Relaxed structures: I4/mmm Ba2ZrO4(001) on Pnma LaYO3(100)

6 cells of Ba2ZrO4(001) on 2 of LaYO3(100), with [1-10] along [001]; the film is strained by −0.8% and −4.3% in the plane and +2.0% along its normal. The learned potential PET-MAD placed the film on the substrate, for up to three pairs of terminations. DFT then relaxed up to 6 Å on each side of the interface, with the rest of the substrate held and the rest of the film rigid, and the same atoms of each slab alone.

The strained slab of I4/mmm Ba2ZrO4(001) alone (36 Ba, 72 O and 18 Zr atoms), relaxed in r2SCAN+rVV10:
126
Lattice="5.8676 0 0 0 16.9742 0 0 0 32" pbc="T T F"
O 0.271 0.896 7.029
O 3.245 3.731 7.029
O 0.271 6.555 7.028
O 3.248 9.389 7.028
O 0.269 12.214 7.028
O 3.247 15.048 7.029
Ba 3.234 0.903 7.053
Ba 0.283 3.736 7.053
Ba 3.232 6.565 7.053
Ba 0.281 9.396 7.052
Ba 3.233 12.223 7.052
Ba 0.28 15.052 7.052
Zr 0.291 0.902 9.118
O 4.431 2.051 9.121
O 1.498 2.582 9.104
Zr 3.225 3.731 9.117
O 4.952 4.88 9.123
O 2.017 5.41 9.106
Zr 0.291 6.561 9.117
O 4.431 7.709 9.122
O 1.498 8.24 9.102
Zr 3.225 9.39 9.117
O 4.953 10.537 9.124
O 2.019 11.069 9.104
Zr 0.291 12.219 9.118
O 4.43 13.366 9.121
O 1.497 13.898 9.103
Zr 3.225 15.047 9.119
O 4.952 16.196 9.124
O 2.018 16.727 9.107
Ba 3.223 0.901 11.221
Ba 0.295 3.729 11.221
Ba 3.223 6.557 11.221
Ba 0.294 9.385 11.221
Ba 3.224 12.214 11.222
Ba 0.294 15.045 11.222
O 0.299 0.903 11.284
O 3.216 3.73 11.284
O 0.3 6.562 11.284
O 3.215 9.389 11.284
O 0.3 12.219 11.284
O 3.216 15.046 11.284
O 3.225 0.897 13.878
O 0.291 3.726 13.878
O 3.225 6.555 13.878
O 0.291 9.384 13.878
O 3.225 12.213 13.878
O 0.291 15.042 13.878
Ba 0.292 0.9 13.985
Ba 3.225 3.729 13.985
Ba 0.292 6.558 13.985
Ba 3.225 9.387 13.985
Ba 0.292 12.216 13.985
Ba 3.225 15.045 13.985
Zr 3.225 0.898 16.026
O 1.756 2.311 16.026
O 4.691 2.313 16.027
Zr 0.291 3.727 16.026
O 1.757 5.143 16.027
O 4.689 5.14 16.026
Zr 3.225 6.556 16.026
O 1.756 7.969 16.026
O 4.691 7.972 16.027
Zr 0.291 9.385 16.026
O 1.757 10.801 16.027
O 4.689 10.798 16.026
Zr 3.225 12.214 16.026
O 1.756 13.627 16.026
O 4.691 13.63 16.027
Zr 0.291 15.043 16.026
O 1.757 16.459 16.027
O 4.689 16.456 16.026
Ba 0.292 0.9 18.067
Ba 3.226 3.729 18.067
Ba 0.292 6.558 18.067
Ba 3.226 9.387 18.067
Ba 0.292 12.216 18.067
Ba 3.226 15.046 18.067
O 3.225 0.898 18.175
O 0.291 3.727 18.175
O 3.225 6.556 18.175
O 0.291 9.386 18.175
O 3.225 12.214 18.175
O 0.291 15.044 18.175
O 0.289 0.901 20.708
O 3.223 3.73 20.708
O 0.289 6.559 20.708
O 3.223 9.388 20.708
O 0.289 12.217 20.708
O 3.223 15.046 20.708
Ba 3.224 0.901 20.82
Ba 0.29 3.73 20.82
Ba 3.224 6.559 20.82
Ba 0.29 9.388 20.82
Ba 3.224 12.217 20.82
Ba 0.29 15.046 20.82
Zr 0.29 0.899 22.88
O 1.756 2.313 22.879
O 4.682 2.306 22.876
Zr 3.224 3.728 22.88
O 1.748 5.135 22.876
O 4.69 5.142 22.879
Zr 0.29 6.557 22.88
O 1.756 7.971 22.879
O 4.682 7.965 22.876
Zr 3.224 9.386 22.88
O 1.748 10.794 22.876
O 4.69 10.8 22.879
Zr 0.29 12.216 22.88
O 1.756 13.629 22.879
O 4.682 13.623 22.876
Zr 3.224 15.045 22.88
O 1.748 16.452 22.876
O 4.69 16.458 22.879
Ba 3.232 0.903 24.896
Ba 0.298 3.732 24.896
Ba 3.232 6.561 24.896
Ba 0.298 9.39 24.896
Ba 3.232 12.219 24.896
Ba 0.298 15.048 24.896
O 0.287 0.898 24.977
O 3.221 3.727 24.977
O 0.287 6.556 24.977
O 3.221 9.385 24.977
O 0.287 12.214 24.977
O 3.221 15.043 24.977
